Relaxed surfaces of MnAlSc4Nb6O24 (P-1)

Miller indices refer to the conventional cell with roughly a = 6.9 Å, b = 17.0 Å, c = 6.9 Å, alpha = 88.8°, beta = 86.5°, gamma = 90.3°. A slab's termination, or an adsorbate's site, needn't be the most stable one. Unless it was free, the lattice is the bulk crystal's, which may come from another functional.

A (010) slab with H added as an adsorbate (2 Al, 1 H, 2 Mn, 12 Nb, 48 O and 8 Sc atoms, net moment 1 μB), relaxed in r2SCAN with the first 24 atoms held:
73
Lattice="6.8941 0 0 0.418 6.9277 0 0 0 30.7181" pbc="T T F"
O 4.409 2.461 6.258
O 1.068 2.738 6.258
O 1.092 5.906 6.307
O 4.803 6.219 6.307
Mn 2.948 6.062 6.743
Al 6.185 2.598 6.868
Nb 2.738 2.599 7.159
Nb 6.395 6.062 7.286
O 2.361 0.738 7.695
O 6.346 1.059 7.748
O 6.025 4.138 7.748
O 3.116 4.46 7.696
O 4.084 2.486 8.94
O 1.393 2.712 8.939
O 0.857 5.973 8.973
O 5.038 6.152 8.973
Nb 0.914 0.893 9.404
Nb 4.563 4.304 9.404
Sc 4.362 0.864 10.172
Sc 1.115 4.333 10.17
O 2.345 0.499 10.551
O 6.385 1.244 10.567
O 5.987 3.953 10.567
O 3.132 4.698 10.552
O 4.16 2.233 11.882
O 1.312 2.964 11.883
O 0.928 5.695 11.884
O 4.973 6.429 11.884
Sc 6.183 2.597 12.271
Sc 2.95 6.064 12.255
Nb 2.736 2.603 13.051
Nb 6.397 6.057 13.051
O 2.3 0.741 13.504
O 6.413 0.989 13.506
O 5.957 4.203 13.506
O 3.179 4.459 13.502
O 4.13 2.474 14.713
O 1.351 2.729 14.723
O 0.891 5.933 14.72
O 5.001 6.185 14.71
Nb 0.913 0.866 15.164
Nb 4.563 4.33 15.173
Sc 4.351 0.856 15.946
Sc 1.13 4.336 15.98
O 2.33 0.505 16.339
O 6.376 1.228 16.33
O 5.998 3.966 16.335
O 3.146 4.701 16.343
O 4.17 2.233 17.642
O 4.96 6.431 17.642
O 1.314 2.979 17.703
O 0.911 5.707 17.676
Sc 6.197 2.586 18.005
Sc 2.93 6.086 18.074
Nb 2.785 2.594 18.831
Nb 6.347 6.015 18.829
O 2.272 0.788 19.287
O 6.404 0.981 19.3
O 5.926 4.181 19.258
O 3.18 4.456 19.268
O 4.915 6.166 20.423
O 4.119 2.513 20.502
O 0.893 5.886 20.489
O 1.291 2.766 20.615
Nb 0.742 0.918 20.937
Nb 4.527 4.351 21.006
Al 1.063 4.36 21.366
Mn 4.317 0.859 21.582
O 6.18 4.213 21.939
O 2.841 4.602 21.97
O 2.328 0.423 22.117
O 6.269 1.052 22.086
H 2.765 6.377 22.287

A (010) slab with H added as an adsorbate (2 Al, 1 H, 2 Mn, 12 Nb, 48 O and 8 Sc atoms, net moment 1 μB), relaxed in r2SCAN with the first 24 atoms held:
73
Lattice="6.8941 0 0 0.418 6.9277 0 0 0 30.7181" pbc="T T F"
O 4.409 2.461 6.258
O 1.068 2.738 6.258
O 1.092 5.906 6.307
O 4.803 6.219 6.307
Mn 2.948 6.062 6.743
Al 6.185 2.598 6.868
Nb 2.738 2.599 7.159
Nb 6.395 6.062 7.286
O 2.361 0.738 7.695
O 6.346 1.059 7.748
O 6.025 4.138 7.748
O 3.116 4.46 7.696
O 4.084 2.486 8.94
O 1.393 2.712 8.939
O 0.857 5.973 8.973
O 5.038 6.152 8.973
Nb 0.914 0.893 9.404
Nb 4.563 4.304 9.404
Sc 4.362 0.864 10.172
Sc 1.115 4.333 10.17
O 2.345 0.499 10.551
O 6.385 1.244 10.567
O 5.987 3.953 10.567
O 3.132 4.698 10.552
O 4.165 2.233 11.879
O 1.312 2.965 11.879
O 0.924 5.695 11.888
O 4.971 6.43 11.888
Sc 6.186 2.598 12.269
Sc 2.948 6.063 12.255
Nb 2.739 2.6 13.046
Nb 6.395 6.058 13.055
O 2.299 0.742 13.496
O 6.409 0.992 13.511
O 5.957 4.204 13.511
O 3.178 4.456 13.498
O 4.128 2.472 14.711
O 1.341 2.727 14.707
O 0.892 5.935 14.721
O 5.003 6.188 14.723
Nb 0.905 0.868 15.162
Nb 4.564 4.33 15.172
Sc 4.371 0.875 15.961
Sc 1.105 4.318 15.969
O 2.341 0.513 16.326
O 6.388 1.233 16.342
O 5.983 3.959 16.339
O 3.128 4.701 16.328
O 4.173 2.241 17.653
O 1.329 2.967 17.667
O 0.904 5.692 17.674
O 4.947 6.439 17.677
Sc 2.919 6.078 17.99
Sc 6.2 2.599 18.078
Nb 2.75 2.533 18.833
Nb 6.371 6.072 18.84
O 2.283 0.738 19.271
O 6.413 0.968 19.286
O 5.917 4.222 19.272
O 3.166 4.485 19.276
O 4.161 2.5 20.448
O 1.289 2.78 20.454
O 0.87 5.893 20.554
O 4.975 6.153 20.565
Nb 4.374 4.377 20.891
Nb 0.883 0.877 21.049
Al 1.115 4.321 21.29
Mn 4.331 0.901 21.673
O 2.828 4.492 21.931
O 6.298 4.029 22.015
O 2.354 0.724 22.097
O 6.317 1.236 22.118
H 6.271 3.083 22.287

A (010) slab (2 Al, 2 Mn, 12 Nb, 48 O and 8 Sc atoms), relaxed in r2SCAN with the first 24 atoms held:
72
Lattice="6.8941 0 0 0.418 6.9277 0 0 0 30.7181" pbc="T T F"
O 4.409 2.461 6.258
O 1.068 2.738 6.258
O 1.092 5.906 6.307
O 4.803 6.219 6.307
Mn 2.948 6.062 6.743
Al 6.185 2.598 6.868
Nb 2.738 2.599 7.159
Nb 6.395 6.062 7.286
O 2.361 0.738 7.695
O 6.346 1.059 7.748
O 6.025 4.138 7.748
O 3.116 4.46 7.696
O 4.084 2.486 8.94
O 1.393 2.712 8.939
O 0.857 5.973 8.973
O 5.038 6.152 8.973
Nb 0.914 0.893 9.404
Nb 4.563 4.304 9.404
Sc 4.362 0.864 10.172
Sc 1.115 4.333 10.17
O 2.345 0.499 10.551
O 6.385 1.244 10.567
O 5.987 3.953 10.567
O 3.132 4.698 10.552
O 4.167 2.233 11.881
O 1.314 2.965 11.881
O 0.924 5.695 11.885
O 4.968 6.429 11.886
Sc 6.188 2.6 12.271
Sc 2.946 6.062 12.255
Nb 2.74 2.598 13.047
Nb 6.393 6.063 13.051
O 2.301 0.741 13.498
O 6.411 0.992 13.506
O 5.96 4.206 13.51
O 3.177 4.457 13.502
O 4.128 2.472 14.717
O 1.346 2.724 14.709
O 0.895 5.938 14.712
O 5.004 6.189 14.72
Nb 0.912 0.867 15.169
Nb 4.565 4.331 15.172
Sc 1.117 4.33 15.949
Sc 4.36 0.868 15.965
O 2.338 0.5 16.334
O 6.382 1.234 16.334
O 5.99 3.964 16.338
O 3.138 4.696 16.338
O 4.173 2.232 17.667
O 1.318 2.977 17.653
O 0.919 5.686 17.651
O 4.961 6.431 17.667
Sc 2.943 6.065 18.048
Sc 6.19 2.598 18.05
Nb 2.742 2.625 18.815
Nb 6.392 6.037 18.815
O 2.268 0.778 19.247
O 6.448 0.957 19.246
O 5.912 4.219 19.28
O 3.221 4.444 19.279
O 4.188 2.471 20.523
O 1.279 2.792 20.472
O 0.959 5.871 20.47
O 4.943 6.192 20.524
Nb 0.91 0.868 20.933
Nb 4.565 4.332 21.06
Al 1.117 4.332 21.351
Mn 4.357 0.867 21.477
O 2.502 0.711 21.912
O 6.213 1.024 21.913
O 6.236 4.194 21.962
O 2.894 4.47 21.96
